Relaxed structures from a DFT study of interstitial H near the interface of Hf0.5Zr0.5O2/SiO2 on Si(001)

They can include metastable forms and reference structures, such as a clean host or a free molecule. Learned potentials proposed many of the starting structures, and made any amorphous part.

A periodic cell (H5Hf17O130Si122Zr16, charge -1), relaxed in HSE06:
290
Lattice="10.8885 0 0 0 10.8885 0 1.0861 -0.355 38.0228" pbc="T T T"
O 2.848 2.688 0.191
Si 4.024 3.814 0.286
O 8.311 8.086 0.266
Si 9.461 9.231 0.291
Si 1.584 1.689 0.415
Si 1.984 7.004 0.376
Si 4.09 9.346 0.416
Si 7.195 6.939 0.514
Si 7.513 1.769 0.574
Si 9.176 3.547 0.634
Si 2.819 0.013 1.618
Si 0.239 8.108 1.564
Si 8.477 -0.012 1.727
Si 5.669 2.746 1.657
Si 3.02 5.424 1.721
Si 8.299 5.352 1.819
Si 5.62 8.162 1.752
Si 0.098 2.722 1.862
Si 4.265 1.343 2.978
Si 9.778 6.761 3.013
Si 1.525 9.498 3.01
Si 1.556 4.121 3.075
Si 4.331 6.768 3.133
Si 7.024 9.541 3.053
Si 9.776 1.262 3.205
Si 6.915 4.067 3.169
Si 5.622 -0.004 4.389
Si 2.924 2.705 4.379
Si 8.343 2.675 4.448
Si 0.21 5.454 4.447
Si 8.396 8.136 4.376
Si 2.907 8.157 4.393
Si 5.635 5.435 4.541
Si 0.251 10.804 4.503
Si 1.601 1.343 5.794
Si 6.973 1.332 5.788
Si 4.242 4.05 5.809
Si 9.727 4.061 5.782
Si 1.561 6.814 5.788
Si 7.05 6.806 5.81
Si 4.279 9.513 5.769
Si 9.726 9.468 5.803
Si 8.355 -0.031 7.12
Si 0.209 2.7 7.137
Si 5.63 2.701 7.144
Si 2.903 5.443 7.141
Si 5.656 8.163 7.143
Si 2.946 -0.01 7.164
Si 8.387 5.422 7.168
Si 11.087 8.13 7.169
Si 9.71 1.335 8.481
Si 4.307 1.353 8.531
Si 1.554 4.089 8.498
Si 6.993 4.056 8.502
Si 4.287 6.783 8.496
Si 9.737 6.78 8.544
Si 1.564 9.502 8.503
Si 7.021 9.52 8.511
Si 11.051 -0.046 9.832
Si 2.948 2.761 9.844
Si 5.688 0.001 9.875
Si 8.343 2.683 9.857
Si 5.643 5.421 9.864
Si 11.092 5.418 9.892
Si 2.946 8.157 9.861
Si 8.362 8.152 9.884
Si 1.554 1.356 11.079
Si 9.677 4.061 11.204
Si 1.581 6.799 11.222
Si 6.981 6.791 11.227
Si 4.348 9.513 11.205
Si 7.021 1.337 11.293
Si 4.311 4.084 11.278
Si 9.701 9.515 11.271
Si 2.962 0.066 12.407
Si 11.054 2.632 12.441
Si 8.331 5.439 12.582
Si 2.964 5.499 12.61
Si 5.676 8.16 12.637
Si 11.106 8.153 12.581
Si 8.326 -0.06 12.7
Si 5.672 2.711 12.663
Si 1.526 4.024 13.71
Si 1.663 9.588 13.752
Si 4.272 1.295 13.935
Si 9.775 1.304 13.938
Si 9.725 6.798 13.932
Si 7.004 4.103 14.04
Si 4.251 6.904 14.059
Si 7.001 9.457 14.155
Si 2.62 2.507 15.074
Si 10.929 5.162 15.066
Si 0.556 0.169 15.168
Si 8.715 2.947 15.202
Si 3.278 8.764 15.227
Si 5.095 10.382 15.233
Si 5.848 5.754 15.329
Si 8.244 7.831 15.472
O 1.561 1.38 15.591
O 9.833 4.066 15.658
O 7.063 6.751 15.762
H 0.825 5.785 16.152
O 3.036 3.317 16.415
O 8.174 2.184 16.539
H 5.374 -0.078 16.632
O 11.212 10.247 16.573
O 5.113 5.411 16.738
O 2.502 8.665 16.697
O 8.917 8.093 16.951
Si 1.298 9.372 17.554
O 6.482 3.568 17.891
Si 7.861 2.732 18.034
Si 2.581 3.384 17.969
O 10.042 5.931 17.998
O 1.067 4 18.087
Si 5.316 4.655 18.146
Si 9.794 7.519 18.208
O 11.235 8.253 18.221
O 9.226 3.497 18.495
O 2.649 1.906 18.584
O 3.827 4.204 18.633
Si 10.502 4.515 18.663
O 1.973 10.273 18.71
O 7.445 1.539 19.01
O 5.936 5.577 19.317
Si 2.061 0.77 19.559
O 9.024 7.775 19.633
O 11.444 1.26 19.922
O 6.642 10.116 20.012
O 10.719 4.76 20.229
Si 7.517 0.579 20.3
O 9.113 0.284 20.467
Si 6.383 5.233 20.843
O 2.934 0.616 20.896
Si 10.376 1.048 21.094
O 7.828 4.582 21.104
Si 9.211 8.028 21.235
Hf 5.995 8.84 21.359
O 5.285 4.206 21.481
O 6.378 6.713 21.518
O 10.396 8.976 21.587
O 7.071 1.24 21.689
O 3.259 5.795 21.715
O 10.032 2.441 21.913
Zr 9.726 4.5 21.862
O 4.144 8.268 21.886
O 9.332 6.625 22.086
O 7.876 8.615 22.051
O 2.87 3.18 22.21
Si 3.896 4.407 22.248
O 1.559 7.721 22.196
O 11.012 0.304 22.382
Si 3.029 7.227 22.415
O 5.414 10.301 22.637
Hf 3.151 1.076 22.821
O 11.291 4.816 23.187
Zr 0.695 9.256 23.161
O 2.587 9.998 23.31
Zr 7.599 6.686 23.378
Hf 6.587 0.889 23.595
O 4.895 1.966 23.617
O 1.592 1.85 23.756
O 3.846 4.64 23.897
O 6.477 5.067 23.857
Hf 10.44 1.583 24
O 8.415 2.017 24.04
O 8.864 4.912 23.969
O 3.361 7.255 24.081
O 5.886 7.661 24.079
Hf 1.853 3.858 24.234
Zr 4.436 9.249 24.195
O 11.475 7.86 24.716
O 10.633 -0.224 24.788
Zr 10.433 6.051 24.802
O 8.736 7.478 24.842
Hf 5.049 5.965 25.036
O 6.243 10.196 24.957
O 3.715 0.353 25.114
Zr 7.503 3.656 25.072
O 11.014 3.102 25.311
O 1.402 5.514 25.496
O 6.579 1.727 25.571
Zr 4.545 2.225 25.787
O 2.715 3.04 25.95
O 5.585 4.058 25.961
Hf 2.158 7.35 26.074
O 3.709 8.805 26.09
O 6.715 6.294 26.366
O 3.774 6.083 26.558
O 8.628 9.774 26.591
O 9.806 6.025 26.669
Zr 6.826 -0.248 26.845
Hf 10.536 10.475 26.845
O 1.475 0.806 26.911
Hf 8.312 7.602 26.863
O 1.273 9.149 26.932
O 7.989 3.78 26.96
Zr 3.023 10.494 26.998
O 9.942 1.504 27.103
Hf 0.941 2.744 27.244
O 4.714 0.905 27.393
O 6.541 8.808 27.64
Zr 6.503 4.952 27.956
O 1.916 6.911 28.099
O 9.959 7.933 28.125
O 7.282 1.168 28.226
O 10.389 3.954 28.267
Hf 8.877 2.536 28.449
O 2.258 3.8 28.393
O 4.926 3.675 28.491
Zr 3.365 5.504 28.563
O 8.031 6.189 28.603
Hf 9.967 5.887 28.857
O 5.223 6.425 28.917
O 10.615 10.365 28.904
O 2.785 9.723 28.965
Zr 11.707 8.542 29.058
Zr 5.612 1.901 29.274
O 0.918 1.909 29.395
O 7.304 3.492 29.475
Hf 5.805 8.352 29.509
O 5.434 10.488 29.678
O 3.743 1.524 29.956
O 11.118 6.946 30.188
O 9.254 1.894 30.327
Hf 2.358 2.994 30.302
O 2.925 5.131 30.433
O 7.445 8.223 30.437
Zr 10.892 0.525 30.646
Hf 3.647 10.378 30.611
O 9.558 4.695 30.843
O 11.741 9.413 30.937
O 4.502 8.539 31.039
O 5.866 2.48 31.324
Zr 7.935 3.256 31.49
O 1.907 0.971 31.651
O 1.078 3.758 31.716
Si 7.809 8.417 32.004
O 3.545 3.438 32.115
Si 10.608 4.553 32.059
O 7.071 4.913 32.193
O 9.268 7.866 32.252
Hf 11.271 7.913 32.256
O 7.589 9.975 32.34
O 9.954 0.202 32.396
O 2.413 7.282 32.366
Zr 2.577 5.31 32.548
Si 4.816 2.586 32.574
O 3.016 9.848 32.648
O 7.844 1.731 32.727
O 11.246 5.864 32.724
O 6.638 7.581 32.821
O 4.204 1.108 32.89
Si 8.465 0.273 33.008
Si 2.685 0.486 33.024
O 4.784 6.038 33.103
O 9.816 3.626 33.175
Si 6.422 5.975 33.192
Hf 4.209 8.116 33.205
O 5.422 3.259 33.931
O 11.192 8.737 34.065
H 5.132 9.489 34.065
O 1.906 0.795 34.373
O 2.418 5.177 34.511
O 8.302 0.077 34.627
O 7.217 5.825 34.613
Si 10.011 3.447 34.825
O 3.369 7.593 34.947
O 11.521 2.881 35.207
O 3.499 2.49 35.444
O 8.819 2.51 35.35
O 9.651 4.905 35.414
O 9.256 7.464 35.373
Si 1.961 1.933 35.525
Si 5.119 2.758 35.457
Si 2.415 6.429 35.53
Si 10.755 8.124 35.472
Si 7.842 1.241 35.638
O 6.236 1.571 35.631
Si 8.499 6.051 35.579
O 11.796 6.95 35.847
O 5.423 3.767 36.714
O 10.809 9.195 36.732
O 1.871 1.233 36.993
O 2.832 5.856 37.008
O 8.189 0.782 37.146
O 7.873 5.979 37.084
H 5.821 9.558 37.23
H 10.746 3.62 37.332
O 4.091 7.853 38.001

A periodic cell (H5Hf17O130Si122Zr16, charge -1), relaxed in HSE06:
290
Lattice="10.8885 0 0 0 10.8885 0 1.0861 -0.355 38.0228" pbc="T T T"
O 2.902 2.682 0.212
Si 4.071 3.816 0.29
Si 2.084 7.017 0.348
O 8.416 8.162 0.284
Si 9.574 9.303 0.331
Si 4.176 9.37 0.442
Si 1.657 1.662 0.457
Si 7.332 6.973 0.495
Si 7.579 1.788 0.6
Si 9.264 3.542 0.663
Si 0.334 8.118 1.561
Si 2.907 0.019 1.664
Si 5.733 2.77 1.667
Si 3.086 5.437 1.724
Si 5.715 8.159 1.736
Si 8.548 0.018 1.765
Si 8.396 5.373 1.823
Si 0.175 2.716 1.896
Si 4.344 1.364 3.004
Si 9.868 6.78 3.022
Si 1.603 9.497 3.032
Si 1.628 4.135 3.087
Si 4.411 6.778 3.128
Si 7.095 9.547 3.061
Si 9.844 1.278 3.245
Si 6.99 4.095 3.168
Si 5.694 0.005 4.403
Si 2.993 2.722 4.396
Si 8.47 8.148 4.384
Si 2.988 8.161 4.406
Si 8.406 2.7 4.464
Si 0.282 5.466 4.462
Si 5.705 5.451 4.547
Si 0.32 10.806 4.521
Si 7.039 1.347 5.801
Si 1.665 1.356 5.805
Si 4.311 4.067 5.82
Si 9.79 4.081 5.797
Si 1.633 6.825 5.801
Si 7.116 6.822 5.818
Si 4.346 9.527 5.783
Si 9.791 9.477 5.819
Si 8.418 -0.018 7.132
Si 0.268 2.711 7.148
Si 3.007 0.002 7.176
Si 5.69 2.713 7.155
Si 8.446 5.437 7.181
Si 2.968 5.454 7.156
Si 0.263 8.138 7.18
Si 5.72 8.176 7.155
Si 9.768 1.349 8.494
Si 4.362 1.37 8.542
Si 1.611 4.101 8.51
Si 7.049 4.07 8.513
Si 4.346 6.798 8.509
Si 1.62 9.517 8.514
Si 7.078 9.536 8.523
Si 9.794 6.795 8.556
Si 11.104 -0.034 9.846
Si 5.74 0.016 9.884
Si 8.394 2.695 9.867
Si 2.999 2.772 9.858
Si 5.695 5.433 9.876
Si 11.144 5.428 9.902
Si 2.998 8.17 9.871
Si 8.415 8.166 9.896
Si 1.601 1.37 11.095
Si 9.724 4.074 11.214
Si 1.628 6.813 11.23
Si 7.028 6.806 11.237
Si 4.393 9.533 11.212
Si 7.068 1.352 11.303
Si 4.358 4.099 11.29
Si 9.751 9.529 11.284
Si 3.005 0.078 12.425
Si 11.095 2.645 12.454
Si 3.005 5.513 12.621
Si 8.373 5.45 12.591
Si 5.715 8.178 12.639
Si 11.15 8.162 12.593
Si 8.368 -0.047 12.709
Si 5.716 2.723 12.675
Si 1.564 4.04 13.722
Si 1.7 9.6 13.766
Si 9.762 6.809 13.942
Si 4.314 1.312 13.951
Si 9.809 1.321 13.95
Si 7.04 4.121 14.05
Si 4.284 6.932 14.061
Si 7.034 9.473 14.158
Si 2.652 2.519 15.084
Si 10.963 5.174 15.081
Si 0.585 0.18 15.177
Si 8.745 2.96 15.218
Si 5.134 10.399 15.248
Si 5.873 5.777 15.325
Si 3.31 8.787 15.251
Si 8.27 7.847 15.468
O 1.596 1.386 15.593
O 9.87 4.075 15.674
O 7.093 6.764 15.772
H 0.86 5.797 16.165
O 3.045 3.322 16.435
H 5.424 -0.064 16.646
O 8.193 2.198 16.552
O 11.238 10.267 16.586
O 5.1 5.447 16.716
O 2.534 8.699 16.724
O 8.945 8.128 16.94
Si 1.319 9.399 17.577
O 6.479 3.612 17.845
Si 7.847 2.767 18.033
Si 2.577 3.403 17.984
O 10.049 5.958 17.987
O 1.061 4.017 18.093
Si 5.305 4.688 18.123
Si 9.806 7.547 18.203
O 11.251 8.274 18.232
O 9.21 3.532 18.503
O 2.644 1.936 18.625
O 3.823 4.237 18.629
Si 10.496 4.542 18.66
O 1.975 10.302 18.742
O 7.391 1.605 19.028
O 5.927 5.609 19.29
Si 2.048 0.8 19.598
O 9.01 7.801 19.613
O 11.419 1.286 19.932
O 6.589 10.167 20.005
O 10.701 4.795 20.227
Si 7.471 0.624 20.305
O 9.07 0.328 20.437
Si 6.33 5.279 20.828
O 2.899 0.655 20.949
Si 10.328 1.083 21.083
O 7.775 4.635 21.113
Si 9.168 8.065 21.215
Hf 5.939 8.898 21.355
O 5.22 4.258 21.453
O 6.311 6.766 21.488
O 10.341 9.025 21.569
O 7.036 1.258 21.708
O 3.192 5.845 21.673
Zr 9.685 4.538 21.846
O 9.972 2.476 21.901
O 4.086 8.32 21.869
O 7.826 8.648 22.022
O 9.29 6.664 22.07
O 2.811 3.228 22.221
Si 3.832 4.462 22.225
O 1.505 7.786 22.158
O 10.938 0.339 22.383
Si 2.967 7.274 22.381
O 5.33 10.359 22.631
Hf 3.127 1.138 22.878
Zr 11.523 9.298 23.146
O 11.233 4.848 23.185
Zr 7.543 6.723 23.337
O 2.525 10.044 23.349
Hf 6.491 0.937 23.61
O 4.854 2.045 23.628
O 1.516 1.89 23.75
O 6.414 5.125 23.811
O 3.772 4.727 23.865
O 8.8 4.93 23.945
Hf 10.368 1.621 23.984
O 8.333 2.057 24.042
O 5.824 7.707 24.045
O 3.285 7.302 24.053
Hf 1.815 3.884 24.224
Zr 4.369 9.29 24.18
O 11.397 7.866 24.675
O 10.55 -0.187 24.779
Zr 10.356 6.054 24.8
O 8.667 7.482 24.826
O 6.181 10.209 24.944
Zr 7.436 3.69 25.024
Hf 4.98 6.022 24.996
O 3.676 0.428 25.147
O 10.941 3.14 25.303
O 1.325 5.534 25.503
O 6.501 1.74 25.617
O 2.665 3.057 25.918
O 5.537 4.126 25.878
Zr 4.528 2.294 26.035
Hf 2.068 7.382 26.024
O 3.628 8.814 26.066
O 6.632 6.303 26.346
O 3.685 6.107 26.526
O 8.553 9.76 26.576
O 9.714 6.03 26.672
Hf 8.226 7.601 26.84
Hf 10.44 10.501 26.826
Zr 6.731 10.63 26.835
O 1.391 0.828 26.892
O 7.926 3.777 26.93
O 1.158 9.154 26.901
Zr 2.929 10.493 26.96
O 9.87 1.532 27.1
Hf 0.852 2.753 27.209
O 4.712 0.706 27.44
O 6.476 8.777 27.656
Zr 6.399 4.875 27.869
O 4.949 3.294 28.116
O 1.791 6.932 28.077
O 9.833 7.926 28.146
O 7.272 1.104 28.24
O 2.239 3.741 28.338
O 10.317 3.97 28.294
Hf 8.801 2.539 28.467
Zr 3.173 5.536 28.505
O 7.884 6.187 28.591
Hf 9.823 5.891 28.869
O 5.104 6.273 28.88
O 2.65 9.737 28.925
O 10.513 10.366 28.899
Zr 11.579 8.547 29.059
Zr 5.583 1.751 29.297
O 11.716 1.884 29.391
O 7.188 3.481 29.462
Hf 5.757 8.201 29.47
O 5.405 10.443 29.751
O 3.662 1.488 29.927
O 10.965 6.953 30.198
O 9.171 1.9 30.334
Hf 2.257 2.964 30.282
O 2.765 5.064 30.355
Hf 3.569 10.35 30.543
Zr 10.794 0.511 30.644
O 7.264 8.13 30.611
O 4.313 8.416 30.82
O 9.395 4.683 30.902
O 11.628 9.393 30.944
O 5.742 2.516 31.304
Zr 7.786 3.282 31.5
O 0.928 3.73 31.646
O 1.854 0.879 31.685
O 3.379 3.354 32.123
Si 10.491 4.534 32.084
Si 7.61 8.375 32.171
O 9.755 0.079 32.31
O 6.946 4.868 32.33
Hf 11.088 7.926 32.284
O 2.203 7.334 32.366
O 9.094 7.905 32.424
Zr 2.47 5.281 32.488
O 4.332 5.979 32.505
O 7.332 9.931 32.528
Si 4.716 2.605 32.576
O 3.188 9.827 32.619
O 7.731 1.716 32.708
O 11.106 5.87 32.716
O 4.195 1.106 32.933
Hf 4.052 7.851 32.897
Si 8.321 0.253 33.017
Si 2.706 0.428 33.021
O 6.449 7.507 33.016
O 9.819 3.603 33.266
Si 6.603 5.887 33.533
O 5.348 3.252 33.928
O 11.268 8.86 34.051
O 1.984 0.641 34.424
O 7.968 5.853 34.412
O 2.413 5.247 34.489
H 5.571 5.668 34.528
O 8.323 0.141 34.651
O 3.677 7.548 34.84
Si 10.127 3.418 34.886
O 11.589 2.726 35.214
O 8.854 2.589 35.432
O 3.524 2.417 35.488
Si 5.126 2.752 35.462
Si 2.642 6.479 35.494
O 9.615 7.502 35.538
Si 11.022 8.302 35.525
O 6.277 1.598 35.633
Si 2.018 1.8 35.562
O 10.063 4.876 35.579
Si 8.941 6.059 35.642
Si 7.889 1.302 35.676
O 1.28 7.248 35.91
O 5.44 3.769 36.711
O 10.975 9.356 36.798
O 1.945 1.131 37.044
O 3.039 5.863 36.966
O 8.103 5.987 37.046
O 8.23 0.807 37.173
H 5.902 9.61 37.264
H 10.878 3.575 37.369
O 4.169 7.896 37.998
